Relaxed crystal structures

AgPTe (Pnma), relaxed in r2SCAN:
{"group": "Pnma", "cell": {"a": 13.027, "b": 3.898, "c": 6.172}, "sites": [["Ag", "4c", 0.1386, 0.25, 0.1164], ["P", "4c", 0.0081, 0.25, 0.3978], ["Te", "4c", 0.3396, 0.25, 0.2936]]}
